Relaxed structures: P-3m1 CaO2H2(0001) on R-3m Cs2O(0001)

9 cells of CaO2H2(0001) on 7 of Cs2O(0001), with [2-1-10] along [41-50]; the film is strained by +2.6% and +2.6% in the plane and −2.1% along its normal. The learned potential PET-MAD placed the film on the substrate, for up to three pairs of terminations. DFT then relaxed up to 6 Å on each side of the interface, with the rest of the substrate held and the rest of the film rigid, and the same atoms of each slab alone.

The interface (36 Ca, 42 Cs, 72 H and 93 O atoms), relaxed in r2SCAN+rVV10:
243
Lattice="-2.0773 10.7941 0 -8.3093 -7.1961 0 0 0 50.4" pbc="T T F"
Cs -6.226 -3.596 7.144
Cs -8.304 0.002 7.144
Cs -4.149 0.002 7.144
Cs -10.381 3.6 7.144
Cs -6.226 3.6 7.144
Cs -2.072 3.6 7.144
Cs -4.149 7.198 7.144
O -8.311 -4.782 8.695
O -6.233 -1.184 8.695
O -2.079 -1.184 8.695
O -8.311 2.414 8.695
O -4.156 2.414 8.695
O -6.233 6.012 8.695
O -2.079 6.012 8.695
Cs -8.302 -2.397 10.162
Cs -4.147 -2.397 10.162
Cs -6.225 1.201 10.162
Cs -2.07 1.201 10.162
Cs -8.302 4.799 10.162
Cs -4.147 4.799 10.162
Cs -2.07 8.397 10.162
Cs -8.309 -4.797 13.476
Cs -6.232 -1.199 13.476
Cs -2.077 -1.199 13.476
Cs -8.309 2.399 13.476
Cs -4.155 2.399 13.476
Cs -6.232 5.997 13.476
Cs -2.077 5.997 13.476
O -8.309 -2.399 14.993
O -4.155 -2.399 14.993
O -6.232 1.199 14.993
O -2.077 1.199 14.993
O -8.309 4.797 14.993
O -4.155 4.797 14.993
O -2.077 8.395 14.993
Cs -6.232 -3.598 16.51
Cs -8.309 0 16.51
Cs -4.155 0 16.51
Cs 0 0 16.51
Cs -6.232 3.598 16.51
Cs -2.077 3.598 16.51
Cs -4.155 7.196 16.51
Cs -8.311 -2.403 19.802
Cs -4.145 -2.386 19.811
Cs -6.197 1.176 19.778
Cs -2.08 1.193 19.832
Cs -8.342 4.819 19.79
Cs -4.133 4.818 19.799
Cs -2.088 8.402 19.819
O -6.225 3.614 21.21
O -6.233 -3.578 21.285
O -8.288 -0.008 21.26
O -4.144 0.005 21.329
O -0.011 -0.001 21.315
O -2.078 3.602 21.34
O -4.16 7.191 21.319
Cs -8.237 2.409 22.725
Cs -8.341 -4.79 22.82
Cs -6.217 -1.196 22.817
Cs -2.085 -1.232 22.837
Cs -4.167 2.44 22.807
Cs -6.261 6.016 22.786
Cs -2.039 5.995 22.816
H -2.257 3.573 25.106
H -6.943 -5.006 25.228
H -4.326 -2.434 25.156
H -7.932 -1.15 25.18
H -1.408 0.133 25.224
H -5.121 1.073 25.164
H -5.681 4.619 25.176
H -3.001 7.277 25.185
H -8.768 2.367 25.305
O -4.339 -2.432 26.117
O -7.828 -1.204 26.133
O -5.05 1.157 26.118
O -2.267 3.564 26.068
O -5.732 4.743 26.126
O -2.952 7.186 26.14
O -7.095 -4.871 26.166
O -1.526 -0.014 26.165
O -8.539 2.375 26.235
Ca -8.495 -3.234 27.186
Ca -5.737 -0.836 27.225
Ca -2.962 1.574 27.205
Ca -6.43 2.754 27.237
Ca -3.649 5.162 27.203
Ca -7.097 6.357 27.237
Ca -4.343 8.778 27.231
Ca -9.207 0.366 27.295
Ca -9.88 3.976 27.353
O -6.425 -2.836 28.315
O -3.657 -0.419 28.321
O -0.905 2.009 28.349
O -4.336 3.165 28.318
O -1.585 5.533 28.329
O -5.022 6.763 28.325
O -7.109 0.755 28.358
O -7.769 4.37 28.382
O -2.297 9.156 28.401
H -6.454 -2.834 29.278
H -3.636 -0.424 29.285
H -7.09 0.777 29.321
H -0.92 2.071 29.311
H -4.34 3.148 29.282
H -7.722 4.364 29.345
H -1.582 5.499 29.292
H -5.025 6.764 29.289
H -2.342 9.13 29.363
H -7.099 -4.841 29.844
H -4.359 -2.431 29.844
H -7.808 -1.216 29.844
H -1.566 -0.006 29.844
H -5.029 1.149 29.844
H -8.522 2.364 29.844
H -2.297 3.569 29.844
H -5.709 4.766 29.844
H -2.962 7.143 29.844
O -7.116 -4.83 30.807
O -4.346 -2.432 30.807
O -7.808 -1.232 30.807
O -1.577 -0.033 30.807
O -5.039 1.166 30.807
O -8.501 2.366 30.807
O -2.269 3.565 30.807
O -5.731 4.764 30.807
O -2.961 7.163 30.807
Ca -8.501 -3.231 31.918
Ca -5.731 -0.832 31.918
Ca -9.194 0.367 31.918
Ca -2.962 1.567 31.918
Ca -6.424 2.766 31.918
Ca -9.886 3.965 31.918
Ca -3.654 5.165 31.918
Ca -7.116 6.364 31.918
Ca -4.347 8.763 31.918
O -6.423 -2.833 33.029
O -3.653 -0.434 33.029
O -7.115 0.765 33.029
O -0.883 1.965 33.029
O -4.345 3.164 33.029
O -7.808 4.363 33.029
O -1.576 5.563 33.029
O -5.038 6.762 33.029
O -2.268 9.161 33.029
H -6.423 -2.833 33.996
H -3.653 -0.434 33.996
H -7.116 0.765 33.996
H -0.884 1.964 33.996
H -4.346 3.164 33.996
H -7.808 4.363 33.996
H -1.576 5.562 33.996
H -5.038 6.762 33.996
H -2.269 9.16 33.996
H -7.117 -4.831 34.47
H -4.348 -2.432 34.47
H -7.81 -1.233 34.47
H -1.578 -0.034 34.47
H -5.04 1.166 34.47
H -8.502 2.365 34.47
H -2.27 3.564 34.47
H -5.732 4.764 34.47
H -2.963 7.162 34.47
O -7.116 -4.83 35.438
O -4.346 -2.432 35.438
O -7.808 -1.232 35.438
O -1.577 -0.033 35.438
O -5.039 1.166 35.438
O -8.501 2.366 35.438
O -2.269 3.565 35.438
O -5.731 4.764 35.438
O -2.961 7.163 35.438
Ca -8.501 -3.231 36.549
Ca -5.731 -0.832 36.549
Ca -9.194 0.367 36.549
Ca -2.962 1.567 36.549
Ca -6.424 2.766 36.549
Ca -9.886 3.965 36.549
Ca -3.654 5.165 36.549
Ca -7.116 6.364 36.549
Ca -4.347 8.763 36.549
O -6.423 -2.833 37.659
O -3.653 -0.434 37.659
O -7.115 0.765 37.659
O -0.883 1.965 37.659
O -4.345 3.164 37.659
O -7.808 4.363 37.659
O -1.576 5.563 37.659
O -5.038 6.762 37.659
O -2.268 9.161 37.659
H -6.426 -2.833 38.621
H -3.656 -0.434 38.621
H -7.119 0.765 38.621
H -0.887 1.964 38.621
H -4.349 3.164 38.621
H -7.811 4.363 38.621
H -1.579 5.562 38.621
H -5.041 6.762 38.621
H -2.272 9.161 38.621
H -7.125 -4.838 39.167
H -4.355 -2.439 39.167
H -7.817 -1.24 39.167
H -1.585 -0.041 39.167
H -5.048 1.159 39.167
H -8.51 2.358 39.167
H -2.278 3.557 39.167
H -5.74 4.757 39.167
H -2.97 7.155 39.167
O -7.12 -4.834 40.128
O -4.35 -2.435 40.128
O -7.812 -1.236 40.128
O -1.58 -0.036 40.128
O -5.043 1.163 40.128
O -8.505 2.362 40.128
O -2.273 3.562 40.128
O -5.735 4.761 40.128
O -2.965 7.16 40.128
Ca -8.506 -3.234 41.236
Ca -5.736 -0.836 41.236
Ca -9.198 0.364 41.236
Ca -2.966 1.563 41.236
Ca -6.428 2.762 41.236
Ca -9.89 3.962 41.236
Ca -3.659 5.161 41.236
Ca -7.121 6.36 41.236
Ca -4.351 8.759 41.236
O -6.429 -2.836 42.335
O -3.659 -0.437 42.335
O -7.122 0.762 42.335
O -0.89 1.961 42.335
O -4.352 3.161 42.335
O -7.814 4.36 42.335
O -1.582 5.559 42.335
O -5.044 6.759 42.335
O -2.274 9.157 42.335
H -6.425 -2.837 43.294
H -3.656 -0.438 43.294
H -7.118 0.761 43.294
H -0.886 1.961 43.294
H -4.348 3.16 43.294
H -7.81 4.36 43.294
H -1.578 5.559 43.294
H -5.04 6.758 43.294
H -2.271 9.157 43.294

The strained slab of P-3m1 CaO2H2(0001) alone (36 Ca, 72 H and 72 O atoms), relaxed in r2SCAN+rVV10:
180
Lattice="-2.0773 10.7941 0 -8.3093 -7.1961 0 0 0 32" pbc="T T F"
H -7.111 -4.821 6.935
H -4.341 -2.422 6.935
H -7.804 -1.222 6.935
H -1.572 -0.023 6.935
H -5.034 1.176 6.935
H -8.496 2.376 6.935
H -2.264 3.575 6.935
H -5.726 4.774 6.935
H -2.957 7.173 6.935
O -7.113 -4.817 7.894
O -4.343 -2.418 7.894
O -7.805 -1.219 7.894
O -1.573 -0.02 7.894
O -5.036 1.18 7.894
O -8.498 2.379 7.894
O -2.266 3.578 7.894
O -5.728 4.778 7.894
O -2.958 7.176 7.894
Ca -8.498 -3.219 8.993
Ca -5.728 -0.82 8.993
Ca -9.19 0.379 8.993
Ca -2.958 1.579 8.993
Ca -6.42 2.778 8.993
Ca -9.883 3.977 8.993
Ca -3.651 5.177 8.993
Ca -7.113 6.376 8.993
Ca -4.343 8.775 8.993
O -6.421 -2.819 10.102
O -3.651 -0.42 10.102
O -7.113 0.779 10.102
O -0.881 1.979 10.102
O -4.343 3.178 10.102
O -7.806 4.378 10.102
O -1.574 5.577 10.102
O -5.036 6.776 10.102
O -2.266 9.175 10.102
H -6.421 -2.823 11.066
H -3.651 -0.424 11.066
H -7.114 0.775 11.066
H -0.882 1.974 11.066
H -4.344 3.174 11.066
H -7.806 4.373 11.066
H -1.574 5.572 11.066
H -5.036 6.772 11.066
H -2.267 9.171 11.066
H -7.123 -4.831 11.61
H -4.353 -2.432 11.61
H -7.815 -1.233 11.61
H -1.583 -0.034 11.61
H -5.046 1.166 11.61
H -8.508 2.365 11.61
H -2.276 3.564 11.61
H -5.738 4.764 11.61
H -2.968 7.162 11.61
O -7.127 -4.831 12.573
O -4.357 -2.433 12.573
O -7.819 -1.233 12.573
O -1.587 -0.034 12.573
O -5.049 1.166 12.573
O -8.511 2.365 12.573
O -2.28 3.564 12.573
O -5.742 4.764 12.573
O -2.972 7.162 12.573
Ca -8.512 -3.231 13.684
Ca -5.742 -0.833 13.684
Ca -9.204 0.367 13.684
Ca -2.972 1.566 13.684
Ca -6.434 2.765 13.684
Ca -9.897 3.965 13.684
Ca -3.665 5.164 13.684
Ca -7.127 6.363 13.684
Ca -4.357 8.762 13.684
O -6.433 -2.833 14.795
O -3.663 -0.435 14.795
O -7.126 0.765 14.795
O -0.894 1.964 14.795
O -4.356 3.164 14.795
O -7.818 4.363 14.795
O -1.586 5.562 14.795
O -5.048 6.762 14.795
O -2.279 9.16 14.795
H -6.434 -2.834 15.762
H -3.664 -0.435 15.762
H -7.126 0.764 15.762
H -0.894 1.964 15.762
H -4.357 3.163 15.762
H -7.819 4.362 15.762
H -1.587 5.562 15.762
H -5.049 6.761 15.762
H -2.279 9.16 15.762
H -7.128 -4.832 16.236
H -4.358 -2.433 16.236
H -7.82 -1.234 16.236
H -1.588 -0.034 16.236
H -5.051 1.165 16.236
H -8.513 2.365 16.236
H -2.281 3.564 16.236
H -5.743 4.763 16.236
H -2.973 7.162 16.236
O -7.127 -4.831 17.204
O -4.357 -2.433 17.204
O -7.819 -1.233 17.204
O -1.587 -0.034 17.204
O -5.049 1.166 17.204
O -8.511 2.365 17.204
O -2.28 3.564 17.204
O -5.742 4.764 17.204
O -2.972 7.162 17.204
Ca -8.512 -3.231 18.315
Ca -5.742 -0.833 18.315
Ca -9.204 0.367 18.315
Ca -2.972 1.566 18.315
Ca -6.434 2.765 18.315
Ca -9.897 3.965 18.315
Ca -3.665 5.164 18.315
Ca -7.127 6.363 18.315
Ca -4.357 8.762 18.315
O -6.433 -2.833 19.425
O -3.663 -0.435 19.425
O -7.126 0.765 19.425
O -0.894 1.964 19.425
O -4.356 3.164 19.425
O -7.818 4.363 19.425
O -1.586 5.562 19.425
O -5.048 6.762 19.425
O -2.279 9.16 19.425
H -6.437 -2.834 20.387
H -3.667 -0.435 20.387
H -7.129 0.764 20.387
H -0.897 1.964 20.387
H -4.359 3.163 20.387
H -7.822 4.362 20.387
H -1.59 5.562 20.387
H -5.052 6.761 20.387
H -2.282 9.16 20.387
H -7.136 -4.839 20.933
H -4.366 -2.44 20.933
H -7.828 -1.241 20.933
H -1.596 -0.041 20.933
H -5.058 1.158 20.933
H -8.52 2.357 20.933
H -2.288 3.557 20.933
H -5.751 4.756 20.933
H -2.981 7.155 20.933
O -7.13 -4.835 21.894
O -4.361 -2.436 21.894
O -7.823 -1.236 21.894
O -1.591 -0.037 21.894
O -5.053 1.162 21.894
O -8.515 2.362 21.894
O -2.283 3.561 21.894
O -5.746 4.76 21.894
O -2.976 7.159 21.894
Ca -8.516 -3.235 23.002
Ca -5.746 -0.836 23.002
Ca -9.209 0.363 23.002
Ca -2.977 1.562 23.002
Ca -6.439 2.762 23.002
Ca -9.901 3.961 23.002
Ca -3.669 5.16 23.002
Ca -7.131 6.36 23.002
Ca -4.362 8.758 23.002
O -6.44 -2.837 24.101
O -3.67 -0.438 24.101
O -7.132 0.761 24.101
O -0.9 1.961 24.101
O -4.362 3.16 24.101
O -7.825 4.359 24.101
O -1.593 5.559 24.101
O -5.055 6.758 24.101
O -2.285 9.157 24.101
H -6.436 -2.837 25.06
H -3.666 -0.438 25.06
H -7.128 0.761 25.06
H -0.896 1.96 25.06
H -4.359 3.16 25.06
H -7.821 4.359 25.06
H -1.589 5.558 25.06
H -5.051 6.758 25.06
H -2.281 9.156 25.06
